Relaxed point defects in LaPd6As4 (P-6m2)

Each is one defect in a periodic cell, named by the atoms that it adds and removes. Nearby atoms may have rearranged, and its site needn't be the most stable one. Unless it was free, the lattice is the bulk crystal's, which may come from another functional.

One interstitial H atom (As12HLa3Pd18), relaxed in r2SCAN with the lattice free:
34
Lattice="3.5673 6.2885 -4.0698 7.5123 -0.3555 -8.3506 -3.7412 6.4389 -8.0631" pbc="T T T"
As 7.246 9.966 -18.224
Pd 5.862 9.24 -16.271
Pd 3.704 8.602 -14.457
As 9.004 7.118 -14.439
As 5.813 7.227 -14.347
Pd 1.632 9.357 -12.525
Pd 7.678 6.255 -12.359
Pd 0.133 6.68 -12.271
As 4.075 9.956 -12.255
La 3.682 6.276 -12.201
Pd 6.286 8.666 -12.233
Pd 5.265 2.968 -12.106
La -0.142 12.58 -12.143
H 1.709 10.876 -11.703
Pd 7.603 2.04 -10.451
As 3.724 3.772 -10.182
Pd 8.835 4.729 -10.244
Pd 1.408 4.877 -10.245
Pd 5.857 5.051 -10.169
As 1.363 7.306 -10.135
As -1.584 7.376 -10.092
As 5.547 7.542 -10.061
Pd 3.27 8.831 -10.056
Pd 5.445 2.53 -8.489
As 7.415 3.971 -8.317
La 3.497 6.163 -8.131
Pd -0.131 7.248 -8.013
Pd 5.703 4.777 -6.612
As 5.367 0.904 -6.301
Pd 1.189 5.012 -6.172
As 3.461 3.752 -6.08
Pd -1.628 5.097 -5.948
As 0.069 4.143 -4.01
Pd 2.532 2.679 -3.88

One interstitial B atom (As24BLa6Pd36), relaxed in r2SCAN with the lattice free:
67
Lattice="3.6651 -6.3481 -8.273 -7.3301 0 -8.273 3.6651 6.3481 -8.273" pbc="T T T"
La -0.03 0.047 -20.678
Pd -2.232 -1.276 -18.689
As -0.005 -2.41 -18.643
Pd 2.189 -1.266 -18.635
As 2.084 1.202 -18.632
Pd -0.007 2.559 -18.619
As -2.079 1.192 -18.408
Pd -1.381 -3.355 -16.579
As -3.623 -2.116 -16.576
La -0.017 -0.057 -16.572
Pd 3.699 0.447 -16.611
Pd -3.603 0.424 -16.342
Pd -2.216 2.992 -16.342
Pd -3.615 -3.807 -14.559
Pd 2.203 -1.313 -14.559
As 2.059 1.145 -14.603
As 5.324 1.187 -14.603
As -1.555 -5.147 -14.481
As 0.013 -2.428 -14.481
Pd 5.15 -1.272 -14.535
Pd 0.016 2.525 -14.535
Pd -2.165 -1.294 -14.368
As -2.038 1.169 -14.407
As -3.644 3.974 -14.407
Pd -1.447 5.096 -14.368
Pd 3.696 0.442 -12.692
Pd 2.227 2.927 -12.692
Pd 5.114 2.956 -12.692
Pd 0.072 -5.889 -12.423
Pd -1.443 -3.465 -12.423
Pd 1.413 -3.365 -12.423
As -3.678 -2.161 -12.417
As 3.661 -2.082 -12.417
La 0.084 0.003 -12.405
Pd -3.689 0.454 -12.398
Pd -2.199 2.903 -12.398
Pd -5.065 2.968 -12.398
As 0.06 4.219 -12.417
B 3.679 2.108 -11.106
As 1.596 -5.168 -10.359
Pd 3.682 -3.843 -10.362
As 0.027 -2.405 -10.359
Pd -5.095 -1.319 -10.416
Pd -2.163 -1.262 -10.362
As -5.226 1.177 -10.37
As -2.057 1.21 -10.37
Pd 0.039 2.572 -10.416
Pd 2.248 -1.272 -10.346
Pd 1.467 5.038 -10.346
As 2.099 1.205 -10.135
As 3.687 3.928 -10.135
Pd -1.434 -3.426 -8.338
Pd 1.443 -3.392 -8.338
As -3.671 -2.104 -8.303
La -7.258 -0.01 -8.299
La -0.013 0.044 -8.299
Pd -3.719 0.458 -8.306
Pd -2.187 2.874 -8.306
As 0.007 4.197 -8.303
Pd 2.197 2.909 -8.069
As -0.01 -2.355 -6.33
Pd -2.211 -1.251 -6.286
Pd 2.206 -1.276 -6.262
As -2.081 1.203 -6.208
As 2.06 1.181 -6.134
Pd -0.01 2.523 -6.095
La -0.012 -0.073 -4.132

One interstitial N atom (As24La6NPd36), relaxed in r2SCAN with the lattice free:
67
Lattice="3.7083 -6.5154 -8.184 -7.4964 0.048 -8.2574 3.5506 6.3378 -8.1182" pbc="T T T"
La -0.38 -0.187 -20.544
Pd 1.74 -1.594 -18.771
Pd -2.538 -1.306 -18.55
As -0.444 -2.614 -18.492
As 1.89 0.855 -18.467
As -2.244 1.113 -18.296
Pd -0.095 2.351 -18.123
Pd -1.202 -3.761 -16.366
As -3.632 -2.315 -16.421
La -0.151 -0.327 -16.417
Pd 3.504 0.696 -16.389
Pd -2.237 2.892 -16.252
Pd -3.521 0.232 -16.213
Pd 2.189 -1.564 -14.715
Pd -1.824 5.244 -14.623
Pd 5.034 -1.602 -14.536
Pd -0.032 2.251 -14.537
As -3.908 3.959 -14.454
As -1.893 -5.145 -14.364
As -0.087 -2.564 -14.382
As 2.082 0.949 -14.355
As 4.987 0.927 -14.271
As -2.134 0.998 -14.267
Pd -4.09 -3.834 -14.15
Pd -2.314 -1.442 -14.112
Pd -0.336 -6.102 -12.564
Pd -2.233 2.886 -12.63
Pd 1.933 2.906 -12.501
As 3.496 -1.816 -12.385
Pd -5.044 2.834 -12.377
As -0.176 4.259 -12.372
Pd 0.894 -3.565 -12.318
La 0.158 -0.203 -12.306
Pd -1.919 -3.709 -12.243
As -3.857 -2.168 -12.183
Pd -3.649 0.357 -12.183
Pd 3.676 0.788 -12.074
Pd 4.843 3.305 -12.111
Pd 3.533 -3.735 -10.725
Pd -0.196 2.549 -10.526
Pd -2.123 -1.421 -10.306
As -2.117 1.059 -10.315
As 1.964 1.342 -10.266
As -5.498 1.374 -10.311
Pd 0.693 5.436 -10.274
As 1.38 -4.89 -10.247
As 0.125 -2.445 -10.101
Pd -5.085 -1.25 -10.118
N 2.794 5.359 -9.966
Pd 2.221 -1.156 -9.931
As 3.739 3.823 -9.934
La 3.568 -6.127 -8.294
Pd -2.063 2.758 -8.323
As 0.102 3.973 -8.323
As -3.633 -2.145 -8.173
Pd -3.485 0.313 -8.244
Pd -1.395 -3.213 -8.11
La -0.004 0.142 -8.137
Pd 2.454 2.576 -8.114
Pd 1.517 -3.271 -7.965
As -0.023 -2.311 -6.1
Pd -2.227 -1.187 -6.08
As -2.192 1.286 -6.145
Pd 2.216 -1.178 -6.017
As 1.919 1.253 -6.044
Pd -0.165 2.556 -5.573
La -0.115 -0.065 -3.9

One interstitial O atom (As24La6OPd36), relaxed in r2SCAN with the lattice free:
67
Lattice="3.5382 -6.3401 -8.1063 -7.55 -0.0454 -8.2835 3.6849 6.5039 -8.1671" pbc="T T T"
La -0.125 0.446 -20.383
As -0.533 -2.474 -18.655
Pd -2.687 -1.191 -18.635
O 0.481 -0.905 -18.608
As -2.229 1.406 -18.454
As 2.037 1.733 -18.442
Pd 2.755 -0.786 -18.309
Pd -0.095 2.914 -17.961
La -0.143 0.06 -16.571
Pd -1.534 -2.877 -16.451
Pd -2.748 2.801 -16.374
As 3.488 -2.005 -16.204
Pd 1.386 -3.351 -16.074
Pd 3.846 0.483 -16.053
Pd -0.095 2.671 -14.957
Pd -3.654 -3.778 -14.567
As -0.222 -2.19 -14.362
Pd -2.474 -1.075 -14.441
Pd 1.974 -1.07 -14.414
As -2.164 1.355 -14.414
As -1.677 -5.29 -14.335
As 1.938 1.401 -14.349
As 5.396 1.451 -14.272
As -3.818 3.998 -14.319
Pd -1.575 5.034 -14.078
Pd 5.188 -1.007 -13.95
Pd -4.208 0.313 -12.554
Pd -1.758 -3.181 -12.486
Pd -5.508 2.959 -12.519
Pd 1.149 -3.096 -12.367
Pd -2.687 2.726 -12.361
As -4.084 -2.233 -12.33
As 3.403 -2.028 -12.314
La -0.226 0.256 -12.339
Pd 3.257 0.418 -12.251
Pd 4.717 2.842 -12.296
Pd -0.183 -5.547 -12.219
Pd 1.858 2.879 -12.173
As -0.317 4.082 -12.152
Pd 3.377 -3.909 -10.562
Pd -2.453 -1.024 -10.518
As -5.529 1.199 -10.505
As -0.36 -2.334 -10.378
Pd 1.903 -1.332 -10.175
Pd -5.187 -1.213 -10.231
As 1.897 1.159 -10.176
As -2.191 1.471 -10.211
As 1.412 -5.425 -10.112
As 3.991 3.979 -10.148
Pd -0.02 2.656 -9.971
Pd 1.826 4.986 -9.819
Pd -3.957 0.931 -8.454
As 3.645 -2.082 -8.276
Pd 3.356 0.4 -8.283
Pd 1.759 -3.649 -8.244
Pd -1.078 -3.508 -8.194
La -7.324 -0.114 -8.228
La -0.37 -0.097 -8.172
As -3.743 -1.664 -8.115
Pd 1.994 2.947 -7.829
Pd 2.089 -1.384 -6.316
As 1.909 1.065 -6.197
As -0.162 -2.484 -6.102
As -2.297 1.067 -6.13
Pd -0.182 2.34 -5.902
Pd -2.424 -1.446 -5.809
La -0.084 -0.262 -4.057

One interstitial S atom (As24La6Pd36S), relaxed in r2SCAN with the lattice free:
67
Lattice="3.6783 -6.34 -8.1461 -7.5156 0.0597 -8.2604 3.7066 6.5082 -8.2619" pbc="T T T"
La 0.37 -0.049 -20.572
Pd 0.212 2.722 -18.702
As -1.885 1.338 -18.614
As 2.246 1.304 -18.453
As 0.065 -2.308 -18.388
Pd -2.161 -1.183 -18.424
Pd 2.174 -1.092 -17.862
Pd -2.53 2.808 -16.635
Pd -1.631 -3.234 -16.485
La -0.073 0.18 -16.439
La 7.32 0.183 -16.397
Pd 3.762 0.619 -16.168
Pd 1.262 -3.183 -16.149
As 3.707 -1.919 -16.012
Pd -1.549 5.212 -15.293
Pd -0.044 2.769 -15.059
As -1.582 -5.081 -14.496
As 2.081 1.594 -14.452
As -3.614 3.996 -14.503
Pd -3.672 -3.8 -14.393
Pd -2.296 -0.929 -14.429
As -2.124 1.538 -14.434
As -0.022 -1.996 -14.282
Pd 2.218 -0.872 -14.203
As 5.478 1.188 -14.198
Pd 5.365 -1.31 -14.098
As -0.533 5.159 -12.956
Pd -1.511 -2.937 -12.511
As -3.811 -2.055 -12.417
Pd -4.327 0.314 -12.401
Pd -2.936 2.777 -12.356
Pd -0.014 -5.28 -12.28
Pd 1.378 -2.875 -12.347
La 0.005 0.747 -12.301
Pd 2.768 2.779 -12.279
Pd 5.5 2.902 -12.341
As 3.658 -2.03 -12.192
Pd 4.124 0.366 -12.166
S 0.538 3.575 -11.726
Pd -2.337 -0.9 -10.655
As -0.141 -2.114 -10.488
As -5.565 1.206 -10.351
As -2.179 1.524 -10.251
Pd 3.482 -3.833 -10.198
Pd 2.192 -1.131 -10.212
As 3.711 3.959 -10.221
As 1.432 -5.245 -10.116
Pd -5.347 -1.289 -10.126
As 2.139 1.321 -10.036
Pd 1.52 5.146 -9.784
Pd -0.064 2.565 -9.519
As -3.436 -1.986 -8.596
Pd -1.255 -3.371 -8.393
Pd -3.745 0.68 -8.449
As 3.674 -2.126 -8.191
La -0.13 -0.105 -8.223
Pd 1.592 -3.516 -8.054
Pd 3.506 0.339 -8.084
Pd 2.217 2.955 -7.931
Pd -2.364 -1.292 -6.438
As -0.142 -2.486 -6.167
Pd 2.062 -1.396 -6.169
As -2.265 1.215 -6.224
Pd -0.176 2.491 -6.203
As 1.896 1.104 -6.114
La -0.307 -0.198 -4.065
Pd 1.762 2.683 -4.088

One interstitial F atom (As24FLa6Pd36), relaxed in r2SCAN with the lattice free:
67
Lattice="3.8525 -6.709 -8.3076 -7.2143 -0.0478 -8.0531 3.7648 6.4625 -8.1556" pbc="T T T"
La 0.41 -0.066 -20.444
Pd -1.921 -1.613 -18.609
As -2.023 0.853 -18.478
As 0.295 -2.642 -18.401
Pd 2.401 -1.365 -18.229
As 2.217 1.119 -18.249
Pd -0.044 2.281 -18.044
Pd -1.205 -3.301 -16.439
As 3.831 -2.235 -16.286
La 0.053 -0.201 -16.256
Pd 1.638 -3.373 -16.185
Pd 3.585 0.206 -16.164
Pd 2.146 2.647 -16.141
Pd -2.218 3.138 -16.113
As 0.02 4.009 -16.126
Pd -3.428 -3.974 -14.751
Pd 5.534 -1.328 -14.579
As 5.6 1.106 -14.542
As -1.351 -5.437 -14.409
As -1.923 1.117 -14.344
As 0.073 -2.653 -14.241
Pd -2.143 -1.481 -14.144
As 2.131 1.048 -14.101
As -3.37 4.161 -14.128
Pd -1.143 5.224 -14.129
Pd 2.186 -1.394 -14.048
Pd 0.151 2.525 -13.867
Pd 1.96 -3.923 -12.711
Pd 4.104 0.142 -12.589
As 3.92 -2.389 -12.477
Pd 5.654 2.518 -12.428
Pd 2.83 2.781 -12.373
Pd -4.894 3.232 -12.407
Pd -0.861 -4.107 -12.316
Pd -3.361 0.864 -12.301
La -0.188 -0.195 -12.155
As -3.188 -2.616 -12.079
As 0.317 4.305 -12.047
Pd -1.975 3.38 -11.95
Pd 4.421 -4.471 -10.726
F 1.371 -0.6 -10.555
As 2.03 -5.176 -10.467
Pd -5.082 -1.813 -10.431
Pd 2.569 -2.632 -10.316
As -4.834 0.621 -10.303
As 3.496 4.097 -10.236
As -0.246 -2.993 -10.115
As -2.031 0.943 -10.084
As 2.197 1.86 -10.104
Pd 1.405 5.556 -9.968
Pd -2.231 -1.551 -9.679
Pd -0.161 2.523 -9.658
Pd 3.698 0.804 -8.353
Pd 1.226 -3.846 -8.257
As 3.843 -1.918 -8.33
La 0.571 -0.37 -8.338
La -7.024 0.022 -8.195
Pd -3.634 0.883 -8.123
Pd 2.205 3.388 -8.141
Pd -1.997 -1.308 -6.602
Pd 0.218 2.361 -6.41
As -1.9 1.132 -6.345
As 0.144 -2.6 -6.23
As 2.276 0.985 -6.2
Pd 2.302 -1.497 -5.605
Pd -3.11 0.255 -4.267
La 0.004 -0.169 -4.212
